Relaxed structures from a DFT study of these cases:
- an O vacancy with added 2 F near the interface of amorphous Al2O3 on amorphous InGaZnO4
- an O vacancy near the interface of amorphous Al2O3 on amorphous InGaZnO4

They can include metastable forms and reference structures, such as a clean host or a free molecule. Learned potentials proposed many of the starting structures, and made any amorphous part.

A periodic cell (Al52F2Ga20In20O157Zn20), relaxed in HSE06:
271
Lattice="11 0 0 0 11 0 0 0 25.6374" pbc="T T T"
O 7.611 9.401 0.077
Ga 8.44 3.633 0.21
O 0.169 9.918 0.177
In 2.665 4.043 0.506
Zn 3.453 0.588 0.677
F 5.257 8.725 0.706
F 6.716 6.878 0.79
Zn 6.453 10.699 0.781
In 9.343 9.014 1.026
Ga 5.796 5.165 1.123
O 9.044 5.206 1.061
O 3.99 5.573 1.106
In 10.953 6.109 1.067
In 3.447 7.637 1.105
O 1.335 7.739 1.083
O 5.805 3.189 1.222
O 9.167 2.604 1.607
Zn 0.079 2.865 1.617
O 0.38 0.89 1.721
O 3.023 2.267 1.657
O 3.178 9.929 1.714
Zn 1.32 9.781 1.802
O 1.004 4.495 2.131
O 5.668 0.234 2.438
O 9.646 7.465 2.494
O 8.749 10.454 2.529
Ga 5.819 2.054 2.598
O 6.373 5.502 2.921
Zn 8.458 5.746 2.876
Ga 10.286 0.279 3.066
O 4.281 7.689 3.061
Ga 2.832 2.015 3.463
Zn 8.857 2.836 3.487
O 0.339 9.709 3.506
In 4.194 9.879 3.547
O 1.084 6.708 3.695
O 7.19 1.983 3.8
O 4.604 2.637 3.902
Ga 10.731 7.938 3.922
Ga 1.349 4.867 3.95
Zn 5.012 4.64 4.055
In 7.363 10.856 4.182
O 2.872 0.39 4.272
O 1.577 3.005 4.323
O 9.292 4.527 4.253
Zn 2.896 7.09 4.29
In 6.007 7.314 4.296
O 10.086 1.421 4.492
O 5.977 9.361 4.463
O 3.211 5.144 4.559
Zn 1.534 10.147 5.03
O 7.864 6.89 5.057
O 2.933 8.815 5.137
Ga 5.673 2.374 5.543
O 6.181 4.16 5.57
O 8.715 10.058 5.572
Zn 0.11 2.953 5.664
O 10.607 8.086 5.718
O 0.857 4.916 5.881
O 6.549 0.856 5.957
In 8.253 4.991 5.96
O 5.006 6.807 6.113
In 2.765 4.052 6.402
In 9.761 0.538 6.507
O 4.11 2.331 6.6
In 8.651 8.208 6.595
Zn 0.281 6.548 6.718
O 0.801 10.728 6.745
In 3.861 8.293 6.94
O 9.718 2.606 7.037
Zn 2.733 0.923 7.066
O 1.476 2.534 7.178
O 4.151 10.383 7.298
Zn 5.633 5.389 7.396
O 9.405 6.296 7.381
O 1.721 7.701 7.623
In 6.376 10.804 7.691
O 7.438 4.445 7.802
O 7.053 8.801 7.833
Ga 0.81 9.312 7.948
O 3.979 4.497 8.021
O 8.432 0.429 8.176
In 8.08 2.564 8.523
Ga 4.395 2.711 8.566
O 6.072 1.896 8.656
O 10.124 9.059 8.675
In 0.238 3.021 8.81
Zn 8.571 5.515 9.024
O 4.193 8.327 9.033
O 3.321 1.163 9.098
Ga 3.879 10.223 9.19
O 5.907 6.111 9.281
O 1.972 9.769 9.369
O 10.958 1.1 9.557
O 9.441 3.791 9.647
Zn 2.25 7.598 9.591
In 6.288 8.133 9.66
O 5.689 10.387 9.797
O 1.652 3.907 10.021
In 9.362 10.933 10.014
Zn 1.667 0.527 10.132
O 8.326 7.054 10.241
Ga 9.98 7.914 10.178
O 4.503 3.433 10.381
Ga 4.69 5.291 10.367
O 0.482 6.935 10.418
Zn 6.129 1.249 10.556
O 8.081 1.511 10.606
O 3.215 6.426 10.772
Ga 2.851 3.037 11.196
O 9.735 9.38 11.339
In 1.18 5.334 11.62
O 2.176 1.426 11.713
In 9.195 2.85 11.745
O 3.396 9.354 11.854
O 5.441 5.927 12.03
Zn 7.544 6.271 11.981
Ga 4.229 7.513 11.987
O 5.904 8.477 11.96
O 5.257 1.214 12.244
O 10.943 3.699 12.278
O 8.115 4.519 12.412
Zn 5.004 10.326 12.41
O 2.832 4.27 12.527
O 10.13 1.083 12.796
Ga 0.951 1.273 13.062
Ga 9.798 8.946 13.143
O 8.309 7.752 13.235
Ga 2.296 9.109 13.336
Zn 4.356 4.898 13.44
O 0.55 8.286 13.442
O 3.273 7.353 13.522
Ga 5.946 2.038 13.693
O 0.589 5.626 13.662
O 7.795 2.185 13.792
Ga 6.698 8.434 13.772
O 1.558 10.755 13.908
O 5.877 3.839 14.036
Al 0.066 4.005 14.066
Al 7.761 4.056 14.074
O 6.26 10.184 14.075
O 1.012 2.536 14.343
O 9.499 9.936 14.642
Al 0.659 6.993 14.672
In 9.317 1.065 14.798
O 9.45 3.819 14.858
O 7.483 5.576 15.054
O 3.138 9.238 15.107
O 5.754 7.605 15.228
Al 3.662 7.512 15.33
O 5.325 1.449 15.372
O 4.142 5.702 15.355
O 10.224 7.243 15.645
Al 1.974 10.448 15.642
Al 6.197 10.934 15.67
O 3.09 3.413 15.836
Al 5.843 5.684 15.83
O 1.995 6.784 15.757
Al 1.424 2.536 16.085
O 0.686 4.276 16.103
Al 2.468 5.057 16.09
Al 8.658 6.494 16.061
Al 9.851 8.976 16.117
O 7.827 0.334 16.228
O 2.258 1.008 16.304
Al 4.615 2.768 16.403
O 8.196 8.24 16.371
O 0.506 9.666 16.358
O 10.544 1.882 16.47
Al 9.841 3.585 16.673
O 5.764 4.101 16.784
O 5.556 9.757 16.8
Al 6.52 8.212 16.928
O 8.947 5.152 17.212
O 8.091 2.826 17.264
O 3.982 7.674 17.3
O 6.662 6.383 17.375
Al 7.295 4.342 17.632
O 2.756 10.175 17.691
Al 7.911 1.169 17.777
Al 4.213 9.321 17.843
O 4.308 1.937 17.914
O 2.54 5.22 17.858
Al 2.649 1.06 18.128
O 1.559 2.584 18.056
Al 1.015 9.588 18.06
Al 2.748 6.883 18.331
O 10.344 3.519 18.501
O 10.187 9.093 18.489
Al 10.905 1.793 18.627
Al 1.183 4.307 18.639
O 1.388 7.957 18.556
O 6.5 0.563 18.668
O 9.343 0.812 18.737
O 6.742 8.497 18.708
O 0.894 0.203 18.815
O 0.147 5.744 18.924
Al 7.222 6.792 19.148
Al 9.478 5.049 19.22
O 7.47 4.76 19.348
O 8.961 6.839 19.318
Al 10.712 7.442 19.259
Al 5.114 1.529 19.455
O 4.561 9.378 19.63
Al 9.492 10.294 19.621
Al 6.407 9.969 19.795
O 3.359 0.906 19.875
O 3.483 6.743 19.939
O 1.959 4.235 20.331
O 0.483 1.916 20.425
O 5.926 2.864 20.449
O 5.962 6.411 20.364
O 8.018 10.191 20.502
Al 0.999 0.193 20.693
Al 4.856 7.795 20.709
Al 6.176 4.669 20.808
O 5.596 0.385 20.899
O 9.761 4.705 20.946
O 2.115 9.752 20.861
Al 3.775 10.51 20.936
O 0.124 7.494 20.977
O 10.482 10.346 21.024
Al 2.974 5.496 21.081
O 6.227 8.813 21.386
Al 1.329 3.004 21.451
Al 6.622 1.728 21.729
O 4.405 4.658 21.792
Al 0.07 5.785 21.778
Al 1.672 8.164 21.765
O 3.668 8.155 22.035
O 1.825 6.299 22.135
Al 7.593 9.627 22.143
O 8.232 2.428 22.192
Al 8.868 4.246 22.425
O 7.139 4.891 22.354
O 0.992 0.462 22.499
O 2.695 2.437 22.498
O 0.508 4.009 22.599
O 3.852 10.942 22.741
Al 10.602 10.237 22.818
Al 4.149 3.311 22.928
O 9.088 9.096 22.93
O 7.173 0.235 22.979
O 9.821 5.975 23.034
O 5.535 2.191 23.107
O 0.759 8.858 23.242
Al 2.441 0.832 23.296
Al 5.414 0.088 23.634
Al 8.516 1.515 23.727
Al 9.32 7.489 23.699
Al 4.199 8.19 23.684
Al 6.595 5.796 23.796
O 5.556 9.339 23.98
O 9.956 0.522 24.085
O 9.362 3.64 24.141
O 7.64 7.189 24.058
O 5.219 6.838 24.205
Al 0.138 3.909 24.284
O 4.112 3.463 24.683
O 2.842 8.268 24.782
O 2.085 0.52 24.948
Al 1.015 8.453 24.988
O 7.517 2.079 25.076
Al 5.771 2.655 25.072
O 6.657 4.566 25.098
Al 6.476 8.143 25.092
O 1.076 5.101 25.177
O 10.277 7.641 25.189
O 5.197 0.818 25.278
O 0.52 2.542 25.312
Al 0.349 0.741 25.437

A periodic cell (Al52F2Ga20In20O157Zn20), relaxed in HSE06:
271
Lattice="11 0 0 0 11 0 0 0 25.6374" pbc="T T T"
O 0.215 9.92 0.199
Ga 8.309 3.728 0.273
F 5.435 7.26 0.409
In 2.521 3.901 0.467
Zn 6.955 0.317 0.636
Zn 3.529 0.522 0.65
O 5.759 3.118 1.147
Ga 5.601 5.044 1.102
O 9.02 5.247 1.08
In 10.928 6.121 1.117
In 3.372 7.484 1.115
O 1.298 7.741 1.118
In 9.305 9.022 1.056
O 3.801 5.391 1.224
F 7.472 7.806 1.321
O 3.044 2.187 1.634
O 9.034 2.612 1.59
Zn 10.941 2.878 1.632
O 3.286 9.796 1.581
O 0.366 0.94 1.723
Zn 1.396 9.739 1.787
O 0.918 4.458 2.168
O 5.794 0.235 2.275
O 9.766 7.47 2.533
O 8.786 10.511 2.513
Ga 5.768 2.035 2.577
O 6.328 5.518 2.784
Zn 8.45 5.85 2.885
O 4.319 7.678 3.003
Ga 10.345 0.267 3.089
Ga 2.826 2.003 3.431
In 4.26 9.864 3.436
Zn 8.816 2.846 3.498
O 0.422 9.727 3.501
O 1.183 6.71 3.71
O 7.142 2.005 3.794
O 4.59 2.636 3.884
Ga 1.374 4.861 3.949
Ga 10.841 7.945 3.934
Zn 5.027 4.646 4.016
O 2.913 0.336 4.128
In 7.387 10.874 4.144
O 9.278 4.534 4.226
In 6.037 7.332 4.226
Zn 2.986 7.071 4.322
O 1.623 2.99 4.352
O 6.006 9.378 4.404
O 10.088 1.44 4.481
O 3.237 5.128 4.562
O 7.889 6.88 4.964
Zn 1.63 10.157 5.033
O 3.012 8.819 5.107
Ga 5.692 2.37 5.513
O 6.191 4.165 5.524
O 8.747 10.059 5.527
Zn 0.114 2.956 5.661
O 10.645 8.093 5.722
O 6.58 0.856 5.942
O 0.859 4.903 5.867
In 8.255 4.99 5.935
O 5.047 6.82 6.063
In 2.78 4.018 6.377
In 9.781 0.531 6.497
In 8.665 8.209 6.545
O 4.132 2.306 6.588
Zn 0.296 6.537 6.712
O 0.838 10.728 6.723
In 3.91 8.303 6.923
O 9.73 2.595 7.032
Zn 2.734 0.929 7.121
O 1.484 2.529 7.185
O 9.394 6.3 7.343
O 4.166 10.391 7.295
Zn 5.636 5.395 7.37
O 1.749 7.694 7.601
In 6.392 10.805 7.675
O 7.438 4.439 7.772
O 7.059 8.79 7.786
Ga 0.833 9.303 7.923
O 3.995 4.49 7.987
O 8.449 0.419 8.16
In 8.091 2.561 8.508
Ga 4.419 2.715 8.559
O 6.09 1.891 8.653
O 10.147 9.056 8.651
In 0.245 3.018 8.817
Zn 8.562 5.517 9
O 4.217 8.323 9.015
O 3.344 1.162 9.114
Ga 3.9 10.217 9.186
O 5.918 6.108 9.263
O 1.992 9.765 9.35
O 10.983 1.088 9.544
O 9.442 3.796 9.63
Zn 2.263 7.586 9.566
In 6.311 8.132 9.639
O 5.719 10.377 9.776
O 1.661 3.908 10.016
In 9.38 10.934 10
Zn 1.684 0.507 10.149
O 8.332 7.059 10.218
Ga 9.993 7.912 10.152
O 4.51 3.443 10.367
Ga 4.706 5.3 10.37
O 0.49 6.926 10.393
Zn 6.148 1.233 10.554
O 8.097 1.508 10.59
O 3.228 6.436 10.762
Ga 2.862 3.037 11.189
O 9.745 9.375 11.316
In 1.183 5.332 11.613
O 2.177 1.431 11.718
In 9.188 2.85 11.748
O 3.386 9.37 11.858
O 5.447 5.938 12.026
Zn 7.546 6.28 11.976
Ga 4.228 7.526 11.984
O 5.897 8.49 11.956
O 5.263 1.216 12.236
O 10.938 3.702 12.268
O 8.111 4.525 12.402
Zn 4.992 10.333 12.428
O 2.84 4.277 12.512
O 10.13 1.091 12.794
Ga 0.951 1.279 13.071
Ga 9.792 8.944 13.12
O 8.296 7.761 13.216
Ga 2.288 9.117 13.343
Zn 4.352 4.91 13.443
O 0.543 8.286 13.435
O 3.273 7.362 13.52
Ga 5.938 2.041 13.695
O 0.588 5.624 13.652
O 7.789 2.19 13.781
Ga 6.685 8.439 13.773
O 1.543 10.76 13.923
O 5.871 3.842 14.022
Al 0.055 4.009 14.058
Al 7.75 4.066 14.066
O 6.242 10.187 14.083
O 1.013 2.552 14.343
O 9.484 9.939 14.611
Al 0.646 6.99 14.664
In 9.303 1.068 14.795
O 9.439 3.832 14.849
O 7.465 5.586 15.046
O 3.114 9.236 15.115
O 5.742 7.612 15.229
Al 3.648 7.514 15.336
O 5.314 1.456 15.377
O 4.131 5.705 15.357
O 10.2 7.242 15.62
Al 1.953 10.445 15.665
Al 6.179 10.936 15.682
Al 5.83 5.695 15.836
O 1.979 6.782 15.751
O 3.075 3.417 15.852
Al 1.405 2.539 16.094
O 0.669 4.281 16.119
Al 2.454 5.061 16.105
Al 8.636 6.497 16.064
Al 9.831 8.978 16.077
O 7.818 0.326 16.224
O 2.237 1.011 16.318
Al 4.596 2.767 16.419
O 8.186 8.25 16.372
O 0.471 9.669 16.375
O 10.524 1.887 16.452
Al 9.821 3.585 16.669
O 5.748 4.105 16.783
O 5.529 9.755 16.804
Al 6.51 8.222 16.939
O 8.922 5.151 17.207
O 8.074 2.818 17.251
O 3.96 7.672 17.303
O 6.649 6.396 17.371
Al 7.278 4.329 17.634
O 2.729 10.17 17.695
Al 7.896 1.163 17.777
O 4.288 1.937 17.93
O 2.521 5.229 17.874
Al 4.19 9.316 17.858
Al 2.626 1.062 18.148
O 1.53 2.589 18.068
Al 0.983 9.59 18.085
Al 2.731 6.893 18.347
O 10.313 3.522 18.503
O 10.182 9.102 18.55
O 6.481 0.548 18.647
Al 1.138 4.32 18.629
O 1.367 7.957 18.566
O 9.324 0.82 18.748
Al 10.884 1.801 18.653
O 6.727 8.502 18.72
O 0.869 0.214 18.828
O 0.104 5.761 18.887
Al 9.448 5.063 19.211
Al 7.193 6.791 19.156
O 7.45 4.761 19.342
O 8.932 6.847 19.332
Al 10.687 7.449 19.278
Al 5.109 1.524 19.467
O 4.545 9.355 19.642
Al 9.476 10.31 19.648
Al 6.372 9.978 19.793
O 3.325 0.896 19.889
O 3.447 6.768 19.964
O 1.855 4.261 20.341
O 0.446 1.919 20.448
O 5.968 2.821 20.447
O 5.943 6.409 20.369
O 7.988 10.18 20.5
Al 0.981 0.202 20.712
Al 6.132 4.643 20.805
Al 4.835 7.779 20.774
O 2.073 9.756 20.849
O 5.554 0.37 20.87
O 9.752 4.722 20.941
Al 3.755 10.483 20.946
O 0.105 7.484 21.001
Al 2.929 5.49 21.055
O 10.445 10.383 21.069
Al 1.29 3.01 21.469
O 6.186 8.813 21.472
O 4.351 4.576 21.614
Al 6.569 1.679 21.803
Al 0.04 5.794 21.807
Al 1.669 8.174 21.78
O 3.616 8.245 22.053
Al 7.591 9.636 22.132
O 8.233 2.369 22.22
O 1.808 6.285 22.158
O 7.16 4.877 22.337
Al 8.845 4.221 22.385
O 1.01 0.463 22.52
O 2.679 2.462 22.499
O 0.427 3.986 22.628
O 3.877 10.925 22.763
Al 4.12 3.393 22.905
O 9.06 9.067 22.947
Al 10.602 10.244 22.851
O 6.983 0.138 22.982
O 5.588 2.431 23.107
O 9.754 5.947 23.078
Al 2.473 0.851 23.297
O 0.757 8.867 23.263
O 4.979 6.395 23.579
Al 6.551 5.794 23.745
Al 4.163 7.899 23.687
Al 5.365 10.773 23.735
Al 8.661 1.712 23.818
Al 9.243 7.47 23.751
O 9.987 0.564 24.126
O 9.294 3.545 24.179
O 7.549 7.194 24.236
Al 0.075 3.929 24.312
O 5.401 9.097 24.314
O 4.035 3.466 24.679
O 2.799 8.041 24.784
O 2.115 0.55 24.955
Al 5.659 2.58 24.974
Al 0.991 8.415 24.995
O 7.468 2.011 25.13
O 5.166 0.795 25.186
O 6.666 4.674 25.177
O 0.989 5.127 25.199
O 10.237 7.659 25.208
O 0.547 2.579 25.344
Al 6.706 8.324 25.35
Al 0.395 0.741 25.466
O 7.721 9.764 25.533

A periodic cell (Al52F2Ga20In20O157Zn20, charge +1, net moment 1 μB), relaxed in HSE06:
271
Lattice="11 0 0 0 11 0 0 0 25.6374" pbc="T T T"
Ga 8.345 3.701 0.04
O 7.62 9.402 0.093
O 0.178 9.889 0.169
In 2.718 4.053 0.512
Zn 3.486 0.56 0.716
F 5.29 8.686 0.725
F 6.786 6.857 0.793
Zn 6.4 10.642 0.793
In 9.351 9.008 1.05
O 4.02 5.582 1.122
In 0.009 6.098 1.126
In 3.464 7.646 1.128
O 1.349 7.721 1.083
O 5.825 3.186 1.197
O 9.051 5.129 1.156
Ga 5.821 5.163 1.151
Zn 0.178 2.842 1.586
O 9.191 2.988 1.591
O 0.252 0.901 1.666
O 2.979 2.269 1.657
O 3.168 9.863 1.708
Zn 1.32 9.727 1.785
O 1.004 4.479 2.173
O 5.431 0.292 2.273
O 9.691 7.422 2.495
Ga 5.849 2.031 2.577
O 8.806 10.383 2.627
O 6.397 5.506 2.941
Zn 8.447 5.803 3.007
Ga 10.342 0.245 3.125
O 4.343 7.701 3.084
Ga 2.903 2.014 3.476
O 0.398 9.687 3.514
In 4.256 9.892 3.526
Zn 8.884 2.83 3.556
O 7.279 1.838 3.671
O 1.145 6.694 3.68
O 4.674 2.634 3.907
Ga 10.787 7.907 3.927
Ga 1.366 4.847 3.985
Zn 5.045 4.659 4.103
O 2.913 0.373 4.248
O 9.275 4.532 4.283
Zn 2.951 7.088 4.314
In 6.068 7.372 4.313
O 10.113 1.486 4.422
O 1.67 2.988 4.376
O 6.104 9.433 4.377
In 7.576 10.87 4.396
O 3.234 5.147 4.585
O 7.933 6.923 5.046
Zn 1.604 10.119 5.023
O 3.025 8.812 5.162
Ga 5.656 2.35 5.594
Zn 0.103 2.77 5.647
O 6.221 4.113 5.579
O 10.673 8.045 5.714
O 8.881 10.152 5.846
O 0.818 4.847 5.868
O 6.628 0.901 6.038
In 8.254 5.008 5.987
O 5.091 6.793 6.113
In 2.729 3.99 6.374
O 4.079 2.276 6.587
Zn 0.308 6.486 6.71
In 8.75 8.215 6.69
O 0.954 10.664 6.782
In 3.951 8.266 6.966
In 9.919 0.402 7.115
Zn 2.744 0.847 7.075
O 9.71 2.508 7.125
O 1.453 2.48 7.183
Zn 5.627 5.362 7.42
O 9.428 6.254 7.382
O 4.226 10.347 7.352
O 1.828 7.58 7.597
O 7.436 4.45 7.825
O 7.032 8.78 7.819
In 6.407 10.809 7.783
Ga 0.91 9.171 7.894
O 3.958 4.465 7.982
O 8.367 0.384 8.534
Ga 4.341 2.694 8.547
O 10.182 8.912 8.476
O 6.023 1.904 8.647
In 8.035 2.572 8.562
In 0.223 3.042 8.79
Zn 8.562 5.541 9.033
O 3.296 1.136 9.085
O 4.222 8.285 9.072
Ga 3.884 10.178 9.241
O 10.88 0.994 9.321
O 5.903 6.077 9.307
O 1.982 9.704 9.361
O 9.452 3.835 9.65
Zn 2.265 7.535 9.588
In 6.311 8.117 9.66
O 5.656 10.402 9.901
Zn 1.605 0.504 9.999
O 1.618 3.916 10.018
Ga 9.985 7.971 10.096
O 8.321 7.101 10.219
O 4.467 3.404 10.377
Ga 4.686 5.263 10.392
O 0.465 6.954 10.406
In 9.339 0.242 10.524
Zn 6.002 1.362 10.566
O 7.926 1.78 10.709
O 3.192 6.378 10.798
Ga 2.806 3.025 11.184
O 9.74 9.382 11.315
O 2.078 1.408 11.598
In 1.184 5.361 11.628
In 9.145 3.097 11.721
O 3.42 9.331 11.826
O 5.409 5.903 12.049
Zn 7.499 6.384 11.985
Ga 4.228 7.491 11.995
O 5.927 8.429 11.988
O 5.202 1.218 12.281
O 10.95 3.709 12.301
Zn 5.05 10.31 12.333
O 10.081 1.031 12.485
O 8.09 4.666 12.477
O 2.797 4.216 12.552
Ga 0.885 1.245 12.959
Ga 9.809 8.934 13.125
O 8.311 7.787 13.261
Ga 2.299 9.111 13.297
Zn 4.336 4.855 13.448
O 0.549 8.288 13.428
O 3.247 7.357 13.516
Ga 5.962 2.024 13.699
O 0.579 5.639 13.658
O 7.824 2.212 13.782
Ga 6.696 8.457 13.811
O 1.522 10.757 13.837
O 5.877 3.823 14.039
Al 0.057 4.02 14.1
Al 7.731 4.099 14.104
O 6.274 10.21 14.072
O 0.828 2.418 14.326
O 9.521 9.995 14.597
Al 0.649 7.008 14.668
In 9.303 1.098 14.796
O 9.418 3.855 14.867
O 7.448 5.606 15.081
O 3.108 9.255 15.082
O 5.728 7.625 15.24
O 4.122 5.708 15.34
Al 3.636 7.527 15.322
O 5.338 1.463 15.383
O 10.208 7.278 15.631
Al 1.933 10.466 15.578
Al 6.194 10.944 15.677
O 3.064 3.398 15.775
O 1.978 6.789 15.758
Al 5.811 5.724 15.852
O 0.683 4.263 16.01
Al 1.388 2.519 16.051
Al 2.456 5.052 16.058
Al 8.647 6.52 16.057
Al 9.831 9.017 16.094
O 7.83 0.341 16.229
O 2.234 1.004 16.276
O 8.175 8.275 16.339
O 0.488 9.695 16.333
Al 4.598 2.785 16.384
O 10.498 1.889 16.473
Al 9.794 3.588 16.676
O 5.731 4.131 16.79
O 5.541 9.771 16.802
Al 6.51 8.234 16.936
O 8.937 5.176 17.211
O 8.062 2.851 17.257
O 3.965 7.685 17.284
O 6.65 6.408 17.388
Al 7.27 4.373 17.629
O 2.746 10.194 17.696
Al 7.901 1.189 17.776
O 2.522 5.212 17.828
Al 4.193 9.331 17.837
O 4.284 1.955 17.896
O 1.538 2.59 18.026
Al 1.007 9.607 18.034
Al 2.635 1.066 18.107
Al 2.727 6.882 18.301
O 10.339 3.534 18.483
O 1.375 7.97 18.517
O 10.176 9.112 18.465
Al 10.893 1.805 18.631
Al 1.183 4.307 18.646
O 6.486 0.581 18.656
O 9.327 0.838 18.746
O 6.746 8.518 18.708
O 0.877 0.214 18.808
O 0.152 5.752 18.914
Al 9.475 5.066 19.203
Al 7.222 6.814 19.153
Al 10.714 7.459 19.234
O 7.464 4.78 19.344
O 8.964 6.856 19.311
Al 5.098 1.548 19.435
O 4.556 9.39 19.623
Al 9.491 10.307 19.607
Al 6.399 9.99 19.785
O 3.349 0.923 19.863
O 3.471 6.75 19.911
O 1.968 4.233 20.323
O 0.487 1.925 20.426
O 5.92 2.881 20.428
O 5.957 6.428 20.362
O 8.016 10.197 20.489
Al 0.999 0.199 20.689
Al 4.844 7.806 20.694
Al 6.17 4.684 20.791
O 5.592 0.405 20.889
O 9.771 4.699 20.922
O 0.143 7.511 20.945
O 2.118 9.757 20.857
Al 3.769 10.529 20.919
O 10.481 10.352 21.015
Al 2.976 5.506 21.064
O 6.214 8.827 21.382
Al 1.337 3.01 21.453
Al 6.609 1.752 21.706
Al 0.074 5.802 21.744
O 4.406 4.671 21.782
Al 1.68 8.162 21.752
O 3.666 8.134 22.033
O 1.824 6.298 22.12
Al 7.603 9.607 22.116
O 8.234 2.409 22.207
O 7.146 4.89 22.332
Al 8.878 4.25 22.395
O 0.998 0.451 22.506
O 2.698 2.438 22.506
O 0.513 4.021 22.593
O 3.849 10.936 22.726
Al 10.61 10.22 22.802
Al 4.152 3.323 22.917
O 9.091 9.094 22.918
O 7.16 0.203 22.974
O 9.829 6.019 22.98
O 5.55 2.221 23.093
O 0.752 8.833 23.24
Al 2.446 0.83 23.308
Al 5.404 0.036 23.612
Al 8.466 1.401 23.691
Al 9.337 7.498 23.695
Al 4.197 8.151 23.684
Al 6.607 5.805 23.763
O 7.654 7.19 24.049
O 5.546 9.306 23.994
O 9.94 0.482 24.071
O 9.37 3.769 24.122
O 5.231 6.813 24.211
Al 0.151 3.916 24.277
O 4.132 3.473 24.677
O 2.844 8.231 24.782
O 2.098 0.522 24.967
Al 5.751 2.6 25.05
Al 1.02 8.42 24.981
O 7.538 2.068 25.053
O 6.694 4.594 25.092
Al 6.495 8.125 25.094
O 5.194 0.803 25.225
O 1.091 5.074 25.217
O 10.27 7.6 25.215
O 0.466 2.515 25.272
Al 0.34 0.715 25.407
